Relaxed structures: amorphous Zr70Al20Cu10

A learned potential made each cell by melting and quenching, and DFT then relaxed it at 0 K.

A cell of the glass, with its volume free (20 Al, 10 Cu and 70 Zr atoms), relaxed in r2SCAN:
100
Lattice="12.7434 0 0 0 12.7434 0 0 0 12.7434" pbc="T T T"
Cu 10.941 2.395 0.049
Al 7.756 8.822 0.022
Zr 5.468 10.461 0.105
Zr 0.64 7.746 0.191
Zr 1.007 10.832 0.574
Al 9.999 4.443 1.087
Cu 6.387 6.899 1.103
Zr 5.264 2.148 1.233
Zr 11.541 0.035 1.332
Zr 10.998 9.493 1.422
Al 7.387 4.423 1.653
Zr 4.594 5.137 1.839
Zr 3.395 8.156 1.757
Zr 2.137 1.197 1.907
Cu 8.226 10.031 2.107
Zr 3.792 11.337 2.132
Al 1.723 5.472 2.172
Zr 8.923 7.132 2.165
Zr 6.752 12.615 2.444
Zr 9.068 1.871 2.487
Zr 12.367 3.057 2.464
Zr 11.804 6.252 2.655
Zr 6.02 8.965 2.82
Zr 0.679 11.381 3.415
Zr 9.607 11.673 3.46
Zr 1.058 8.357 3.569
Al 3.249 3.404 3.715
Zr 6.522 6.109 3.92
Zr 6.402 2.932 3.958
Zr 9.346 4.71 3.986
Zr 1.192 1.372 4.539
Zr 3.244 6.435 4.507
Zr 4.389 0.602 4.57
Zr 3.561 10.153 4.619
Zr 8.556 8.523 4.835
Zr 11.414 9.445 4.79
Zr 0.521 4.608 4.913
Zr 6.678 10.926 5.011
Zr 10.578 2.505 5.123
Zr 8.003 0.68 5.352
Al 10.926 6.639 5.408
Cu 1.074 10.214 5.814
Zr 11.454 12.505 5.829
Zr 5.639 8.097 5.953
Zr 5.313 4.573 6.335
Cu 9.356 10.844 6.301
Al 8.052 3.336 6.427
Zr 3.03 2.562 6.511
Zr 8.152 6.157 6.561
Zr 0.64 7.578 6.778
Cu 2.998 8.905 6.793
Al 0.064 2.286 7.013
Zr 4.869 11.336 7.118
Zr 1.901 12.481 7.089
Al 3.539 6.613 7.366
Zr 10.82 4.626 7.542
Zr 5.717 1.633 7.61
Zr 1.42 4.768 7.708
Zr 10.581 8.369 7.755
Al 12.459 10.567 7.771
Al 7.619 11.944 7.755
Zr 7.669 9.028 7.903
Zr 9.743 1.626 8.036
Cu 12.152 0.366 8.442
Al 6.02 6.471 8.653
Cu 2.088 10.144 8.687
Zr 4.571 9.055 9.013
Zr 4.155 4.325 9.145
Zr 10.008 11.299 9.141
Zr 7.261 3.857 9.187
Al 9.002 6.391 9.214
Zr 2.282 1.86 9.48
Zr 4.142 12.254 9.657
Zr 12.264 2.879 9.804
Zr 2.225 7.244 9.79
Zr 11.933 6.243 9.926
Zr 7.681 0.781 10.071
Zr 12.632 9.188 10.239
Cu 7.188 7.825 10.301
Zr 6.913 10.587 10.306
Al 1.651 4.589 10.444
Zr 0.826 12.098 10.35
Zr 9.887 3.924 10.562
Al 5.166 2.076 10.807
Zr 9.777 8.658 10.854
Al 10.507 0.797 10.99
Zr 2.788 9.756 11.516
Zr 5.018 7.688 11.734
Zr 5.484 4.744 11.794
Al 11.246 11.043 11.775
Zr 8.202 5.941 11.979
Cu 6.184 0.188 12.174
Zr 3.32 0.145 12.275
Al 0.541 1.557 12.267
Al 2.833 5.976 12.431
Zr 8.146 2.389 12.472
Zr 2.945 3.204 12.515
Zr 12.736 4.569 12.624
Al 10.811 6.736 12.677
Zr 8.72 11.783 12.729

A cell of the glass, with its volume free (20 Al, 10 Cu and 70 Zr atoms), relaxed in r2SCAN:
100
Lattice="12.7708 0 0 0 12.7708 0 0 0 12.7708" pbc="T T T"
Zr 12.356 2.154 0.115
Zr 2.418 10.527 0.058
Zr 0.705 4.78 0.234
Al 12.561 11.869 0.291
Zr 5.048 12.249 0.626
Zr 5.715 6.806 0.711
Zr 0.233 8.643 0.763
Zr 3.68 4.57 1
Al 9.806 1.927 1.136
Zr 7.064 1.777 1.222
Al 3.014 7.807 1.371
Al 11.403 6.485 1.566
Zr 9.916 9.416 1.732
Zr 8.617 6.245 2.166
Al 6.154 4.477 2.447
Zr 7.615 11.161 2.404
Zr 1.608 2.886 2.531
Zr 4.559 10.1 2.543
Cu 12.551 10.706 2.527
Zr 1.967 12.33 2.538
Zr 4.282 1.773 2.562
Zr 11.492 3.717 2.588
Cu 8.683 3.633 2.74
Al 6.996 8.472 2.712
Zr 1.182 6.111 2.895
Zr 11.873 0.581 2.986
Zr 4.603 6.996 3.507
Zr 8.965 0.747 3.628
Zr 11.794 8.377 3.614
Zr 1.962 9.01 3.739
Zr 6.012 12.635 3.929
Al 10.46 10.943 4.131
Zr 3.829 4.172 4.418
Zr 6.904 2.778 4.66
Zr 10.515 5.762 4.74
Zr 8.958 8.47 4.844
Zr 7.288 5.87 4.887
Al 0.286 4.074 5.012
Zr 1.193 1.232 5.132
Al 3.309 11.55 5.073
Zr 10.213 2.792 5.237
Zr 5.842 9.58 5.194
Cu 8.22 11.149 5.153
Zr 0.352 11.018 5.411
Zr 4.295 1.459 5.848
Al 10.9 0.062 5.93
Zr 2.279 6.125 5.99
Al 4.927 7.002 6.224
Zr 12.658 7.818 6.246
Zr 8.013 0.63 6.544
Zr 2.929 9.094 6.645
Zr 5.495 4.267 6.959
Zr 2.245 3.328 7.157
Zr 10.513 10.082 7.19
Zr 8.776 4.131 7.335
Al 10.047 7.052 7.255
Al 7.671 10.261 7.351
Zr 12.226 5.149 7.551
Zr 7.305 7.135 7.626
Zr 5.098 11.849 7.567
Zr 12.223 2.022 7.683
Zr 1.957 12.456 7.734
Cu 5.437 9.009 7.912
Al 0.472 9.861 8.297
Cu 11.971 12.055 8.311
Cu 9.749 1.836 8.451
Al 1.579 7.314 8.582
Al 3.874 1.596 8.714
Zr 6.672 1.782 8.908
Zr 4.235 6.644 8.92
Cu 4.291 3.866 9.269
Zr 8.962 12.182 9.374
Zr 11.69 7.53 9.458
Al 6.605 4.623 9.585
Zr 8.95 8.873 9.629
Zr 3.172 9.698 9.581
Zr 9.21 5.605 9.811
Al 1.415 1.718 9.894
Zr 6.29 10.502 9.901
Zr 1.854 4.687 9.984
Zr 11.795 3.891 10.178
Al 1.113 11.684 10.515
Zr 11.538 0.571 10.623
Zr 3.907 12.358 10.623
Zr 6.665 7.409 10.662
Cu 0.812 8.995 10.814
Zr 11.259 10.32 10.778
Zr 8.876 2.321 10.997
Cu 4.693 5.262 11.285
Al 6.97 0.18 11.426
Zr 2.491 7.014 11.55
Zr 5.051 2.453 11.562
Cu 12.256 6.68 11.784
Zr 9.632 7.404 12.149
Zr 4.722 9.229 12.204
Zr 7.232 4.626 12.444
Zr 7.593 9.666 12.615
Zr 2.305 1.022 12.667
Zr 10.232 4.473 12.677
Zr 9.556 12.157 12.713

A cell of the glass, with its volume free (20 Al, 10 Cu and 70 Zr atoms), relaxed in r2SCAN:
100
Lattice="12.7437 0 0 0 12.7437 0 0 0 12.7437" pbc="T T T"
Zr 10.844 9.37 0.044
Al 1.565 2.887 0.066
Zr 2.256 5.864 0.141
Zr 4.497 3.525 0.191
Cu 6.198 10.613 0.249
Zr 8.879 11.942 0.174
Zr 1.161 12.528 0.163
Al 3.724 11.192 0.349
Zr 11.463 1.679 0.375
Zr 7.553 5.165 0.38
Zr 7.242 8.157 0.412
Cu 3.433 8.262 0.713
Cu 3.479 1.086 1.109
Al 0.022 7.519 1.568
Zr 6.798 2.802 1.895
Zr 12.465 4.499 1.938
Zr 5.027 6.043 1.923
Zr 9.91 6.525 1.991
Zr 11.511 11.838 1.959
Al 9.647 3.445 2.098
Zr 1.279 10.132 2.287
Zr 0.993 1.558 2.534
Zr 4.898 9.538 2.545
Zr 8.161 10.383 2.697
Zr 5.852 12.519 2.721
Zr 8.898 0.68 2.866
Zr 2.533 4.439 2.863
Al 3.015 12.258 2.985
Zr 10.892 9.071 3.228
Zr 2.501 7.537 3.306
Zr 4.189 2.316 3.457
Zr 7.149 7.689 3.539
Zr 7.802 4.787 3.914
Zr 11.559 1.506 4.218
Zr 12.566 6.715 4.349
Al 10.629 4.593 4.458
Al 6.648 1.811 4.551
Cu 0.375 9.572 4.746
Al 2.978 10.184 4.707
Cu 2.077 1.64 4.927
Zr 5.075 4.959 4.891
Al 9.573 6.978 5.011
Zr 6.123 10.5 5.046
Zr 10.724 11.475 4.965
Zr 0.494 3.794 5.082
Zr 1.021 12.154 5.355
Zr 9.181 2.406 5.537
Zr 4.493 7.974 5.506
Zr 4.387 0.152 5.559
Al 2.439 5.798 5.611
Al 8.717 9.461 5.644
Zr 8.062 12.482 6.036
Al 11.358 8.611 6.305
Zr 3.243 3.228 6.594
Zr 6.781 7.17 6.64
Cu 11.393 6.085 6.664
Zr 1.662 8.235 6.791
Zr 6.128 3.102 6.999
Zr 8.644 5.013 7.019
Cu 0.036 10.359 7.138
Al 0.811 1.857 7.2
Zr 11.018 0.545 7.486
Zr 3.359 10.874 7.515
Zr 11.214 3.466 7.688
Al 6.019 0.268 7.984
Zr 4.194 5.714 7.966
Zr 6.835 10.164 7.993
Zr 0.98 4.931 8.056
Zr 9.228 7.796 8.142
Zr 10.12 10.683 8.123
Al 4.441 8.449 8.316
Zr 8.412 2.193 8.385
Zr 3.28 0.9 8.515
Al 0.708 12.084 8.498
Cu 6.54 4.794 9.101
Al 11.229 5.998 9.11
Cu 1.832 9.556 9.263
Zr 11.954 8.821 9.527
Zr 6.803 7.419 9.838
Zr 8.219 12.604 9.942
Zr 2.063 7.007 9.973
Zr 0.717 1.656 10.122
Al 10.614 1.83 10.158
Zr 2.942 3.896 10.172
Zr 8.993 4.463 10.217
Zr 5.887 2.422 10.276
Zr 5.338 11.561 10.346
Al 2.372 11.604 10.466
Zr 8.325 9.874 10.768
Zr 11.518 11.866 10.913
Zr 12.339 4.067 10.999
Zr 4.359 8.964 11.122
Zr 4.981 5.918 11.349
Zr 9.452 7.055 11.349
Al 3.476 1.159 11.376
Zr 12.274 6.681 11.706
Zr 1.225 9.278 12.078
Zr 8.524 2.211 12.167
Zr 6.023 0.504 12.672
Cu 10.303 4.526 12.713

A cell of the glass, with its volume free (20 Al, 10 Cu and 70 Zr atoms), relaxed in r2SCAN:
100
Lattice="12.7414 0 0 0 12.7414 0 0 0 12.7414" pbc="T T T"
Zr 4.6 1.58 0.065
Zr 12.199 2.185 0.173
Zr 11.939 9.764 0.171
Zr 10.358 7.289 0.441
Zr 5.151 6.167 0.531
Zr 7.19 8.551 0.654
Al 7.446 0.661 0.921
Al 2.147 3.15 0.887
Al 4.397 11.636 0.964
Zr 1.991 0.406 1.256
Zr 10.348 4.464 1.299
Cu 2.516 5.608 1.322
Zr 4.45 8.897 1.395
Zr 1.775 10.156 1.364
Al 11.943 12.344 1.617
Zr 9.261 11.084 1.734
Al 9.883 1.385 1.835
Zr 0.172 7.47 1.99
Zr 7.493 3.256 2.207
Zr 4.379 4.034 2.595
Zr 7.482 6.155 2.579
Zr 0.352 4.641 2.798
Zr 6.716 11.017 2.786
Cu 12.198 1.922 2.902
Zr 5.123 1.014 2.967
Zr 8.968 8.537 3.139
Zr 3.028 7.359 3.348
Zr 11.743 10.022 3.361
Zr 3.72 10.816 3.61
Zr 2.009 2.454 3.872
Zr 10.596 6.173 3.937
Cu 10.721 0.03 3.961
Zr 8.041 1 4.088
Zr 10.078 3.21 4.092
Zr 5.797 8.486 4.135
Cu 1.399 9.526 4.102
Zr 0.725 12.612 4.309
Cu 7.421 4.213 4.749
Al 5.364 5.766 4.827
Al 9.169 11.039 4.771
Zr 0.424 7.345 5.095
Al 3.367 0.447 5.228
Zr 2.617 4.94 5.228
Zr 5.97 12.263 5.512
Zr 5.112 2.69 5.586
Al 10.53 8.58 5.597
Zr 8.042 6.965 5.733
Zr 12.506 4.093 5.848
Al 7.278 9.793 6.177
Zr 2.185 10.776 6.25
Cu 9.447 4.776 6.277
Zr 3.419 7.747 6.331
Zr 11.673 11.113 6.417
Zr 11.082 1.447 6.503
Al 8.246 2.643 6.541
Cu 4.786 10.088 6.466
Zr 1.507 1.794 7.041
Zr 8.526 12.555 7.243
Zr 6.25 4.738 7.416
Al 1.184 6.139 7.522
Cu 6.429 1.458 7.744
Zr 11.15 6.717 7.659
Zr 0.634 8.92 7.895
Zr 3.952 0.153 8.008
Zr 5.981 7.859 7.96
Al 10.618 3.857 8.118
Zr 9.229 9.245 8.051
Zr 3.345 4.139 8.165
Al 3.513 9.841 8.647
Zr 8.529 6.109 8.737
Cu 10.697 12.256 8.698
Zr 6.24 10.92 8.773
Zr 0.866 12.165 8.753
Zr 0.514 4.031 9.291
Zr 8.209 3.084 9.447
Zr 3.035 7.017 9.504
Zr 11.272 1.7 9.915
Zr 4.89 2.416 9.854
Al 8.753 11.326 9.871
Zr 11.556 10.145 9.97
Zr 5.806 5.802 10.254
Al 7.489 8.539 10.319
Zr 0.012 7.211 10.437
Cu 10.01 7.701 10.421
Zr 7.042 0.736 10.583
Zr 10.627 4.816 10.799
Zr 1.991 1.79 10.854
Zr 1.669 9.876 10.904
Zr 3.868 12.051 10.932
Zr 4.751 8.791 11.192
Zr 3.32 4.528 11.431
Al 0.279 12.305 11.722
Al 9.332 9.702 11.827
Zr 10.074 12.523 12.005
Al 9.226 2.554 12.12
Zr 6.504 3.576 12.141
Zr 6.731 11.069 12.074
Zr 8.196 5.934 12.159
Zr 0.376 5.094 12.405
Al 2.329 7.5 12.509

A cell of the glass, with its volume free (20 Al, 10 Cu and 70 Zr atoms), relaxed in r2SCAN:
100
Lattice="12.7491 0 0 0 12.7491 0 0 0 12.7491" pbc="T T T"
Zr 8.049 1.662 0.118
Zr 6.203 11.985 0.214
Cu 5.286 1.747 0.485
Zr 11.458 5.374 0.485
Zr 6.514 6.912 0.529
Cu 9.335 6.892 0.796
Zr 10.629 12.06 0.781
Zr 10.614 2.799 0.902
Zr 8.39 9.779 0.97
Zr 2.961 12.311 0.996
Zr 4.705 9.738 1.21
Zr 11.391 8.575 1.367
Zr 2.249 5.362 1.493
Al 2.964 2.457 1.633
Zr 0.368 0.814 1.732
Zr 5.509 4.113 1.691
Al 8.426 4.751 1.655
Al 0.393 10.699 1.991
Zr 1.972 8.424 2.17
Al 8.053 12.265 2.436
Zr 0.255 3.692 2.792
Zr 5.126 0.425 2.912
Al 12.531 6.511 2.929
Zr 7.619 2.323 2.988
Zr 4.704 7.049 2.959
Zr 8.472 7.587 3.19
Zr 10.267 1.289 3.275
Cu 3.367 3.97 3.532
Zr 9.942 10.455 3.604
Zr 6.519 10.06 3.662
Zr 3.213 10.878 3.659
Zr 10.229 4.805 3.822
Zr 7.18 4.999 4.209
Zr 2.239 1.256 4.272
Al 2.128 6.353 4.264
Zr 12.575 12.075 4.306
Zr 0.312 8.73 4.702
Cu 10.683 7.613 4.804
Zr 5.409 2.48 4.905
Cu 1.648 4.095 5.213
Zr 7.339 12.542 5.334
Zr 12.088 2.576 5.377
Al 12.42 5.625 5.443
Al 6.341 7.551 5.38
Zr 4.353 5.209 5.719
Zr 3.566 8.474 5.653
Al 10.26 0.02 5.81
Zr 8.733 2.555 5.914
Zr 8.759 9.552 6.025
Cu 8.714 6.733 6.092
Al 1.773 10.853 6.104
Zr 4.178 12.352 6.146
Cu 5.767 10.02 6.222
Zr 11.669 10.473 6.897
Zr 2.764 2.528 6.959
Zr 0.318 0.406 7.055
Zr 10.26 4.682 7.187
Zr 6.855 5.086 7.282
Zr 1.854 5.975 7.25
Al 1.221 8.766 7.45
Zr 6.143 1.804 7.557
Zr 11.294 7.464 7.552
Cu 0.105 3.905 7.708
Al 4.499 6.818 7.994
Al 10.854 2.016 8.097
Zr 6.923 8.397 8.132
Zr 8.762 0.019 8.233
Zr 6.129 11.479 8.514
Zr 3.986 9.607 8.736
Al 3.845 0.716 8.91
Zr 9.555 9.727 8.944
Zr 1.649 11.494 9.021
Zr 4.177 4.003 9.079
Al 8.883 6.298 9.064
Zr 8.181 3.281 9.175
Zr 0.923 2.026 9.47
Al 12.413 9.41 9.505
Zr 11.468 12.242 9.778
Zr 2.094 7.591 9.851
Zr 0.971 5.048 10.229
Zr 6.096 6.331 10.271
Zr 6.389 0.999 10.432
Zr 11.12 3.81 10.392
Cu 9.553 1.454 10.678
Zr 11.285 7.099 10.806
Zr 6.113 9.423 11.047
Zr 8.528 11.6 11.046
Zr 3.787 11.449 11.132
Zr 8.58 7.941 11.342
Al 5.99 3.612 11.436
Zr 3.394 1.983 11.468
Al 1.082 0.087 11.618
Zr 8.61 4.807 11.647
Al 10.797 9.913 11.642
Zr 3.636 5.146 11.731
Cu 11.711 1.243 11.793
Zr 0.999 10.011 12.015
Al 0.895 7.132 12.42
Zr 3.648 7.885 12.363
Zr 0.76 3.149 12.484

A cell of the glass, with its volume free (20 Al, 10 Cu and 70 Zr atoms), relaxed in r2SCAN:
100
Lattice="12.7426 0 0 0 12.7426 0 0 0 12.7426" pbc="T T T"
Zr 8.54 1.198 0.234
Zr 2.555 8.693 0.276
Zr 9.718 3.798 0.641
Zr 8.012 6.609 0.644
Zr 5.638 8.634 0.607
Zr 0.712 11.43 0.624
Zr 5.105 5.605 0.702
Al 2.305 5.776 0.732
Cu 6.885 3.705 0.998
Zr 10.391 11.675 1.158
Zr 1.29 1.59 1.264
Zr 8.385 9.556 1.526
Zr 10.799 6.157 1.664
Zr 5.254 1.644 2.104
Al 11.894 9.598 2.33
Zr 10.96 1.476 2.555
Zr 2.889 3.767 2.556
Al 12.69 4.188 2.617
Zr 0.596 7.131 2.589
Zr 4.787 10.513 2.629
Zr 7.589 12.372 2.751
Al 8.001 2.584 2.894
Cu 8.248 5.088 2.927
Al 1.878 9.787 2.857
Zr 3.678 7.35 2.964
Zr 2.807 12.68 3.201
Zr 6.721 7.488 3.403
Zr 5.562 4.679 3.714
Zr 9.818 8.011 3.652
Zr 0.147 11.923 3.953
Zr 10.396 3.59 4.332
Zr 10.328 11.105 4.283
Zr 0.951 2.248 4.446
Cu 3.92 2.241 4.66
Al 9.083 0.978 4.82
Zr 2.092 4.965 4.776
Zr 5.479 12.359 4.847
Al 12.365 9.068 4.851
Cu 5.273 9.18 4.967
Zr 11.838 6.126 5.138
Zr 7.719 10.301 5.092
Al 1.676 7.612 5.401
Zr 2.878 10.3 5.465
Zr 8.58 5.628 5.617
Zr 6.863 2.758 5.687
Zr 4.354 6.827 5.886
Al 1.713 0.056 6.162
Zr 11.615 0.893 6.21
Al 4.249 3.92 6.436
Al 6.975 7.876 6.455
Zr 9.932 8.357 6.541
Al 12.462 3.732 6.618
Zr 7.657 0.047 7.08
Zr 4.51 0.947 7.066
Cu 6.211 5.408 7.1
Al 10.041 11.199 7.083
Zr 9.603 2.813 7.232
Zr 0.042 10.582 7.323
Al 12.616 7.698 7.51
Zr 5.339 10.173 7.482
Zr 2.062 2.447 7.656
Zr 1.828 5.539 7.713
Zr 2.732 8.599 7.98
Zr 10.657 5.677 8.099
Cu 8.016 4.536 8.395
Al 0.299 0.391 8.569
Zr 2.74 11.646 8.619
Al 5.146 7.265 8.688
Zr 7.998 10.341 8.841
Zr 6.832 2.214 8.87
Zr 8.074 7.096 8.944
Zr 10.187 0.334 9.189
Zr 4.697 4.389 9.285
Zr 12.095 3.007 9.376
Zr 10.568 8.881 9.434
Al 3.869 1.648 9.841
Zr 5.596 12.105 9.849
Al 0.137 5.838 9.964
Al 2.005 3.855 10.142
Zr 0.785 8.697 10.147
Zr 9.374 3.032 10.422
Cu 7.991 0.209 10.517
Zr 4.526 9.466 10.551
Zr 12.168 11.238 10.589
Zr 2.962 6.512 10.796
Zr 1.368 1.132 11.077
Zr 7.196 4.719 11.128
Cu 5.767 6.935 11.07
Cu 2.209 10.872 11.122
Zr 10.306 6.134 11.262
Zr 7.777 8.907 11.337
Cu 9.428 11.134 11.379
Zr 6.03 1.867 11.691
Zr 11.369 1.113 12.086
Zr 0.123 3.981 12.425
Al 0.255 6.909 12.37
Zr 3.545 3.211 12.456
Zr 11 8.924 12.522
Zr 6.671 11.518 12.61
Zr 3.742 12.432 12.675
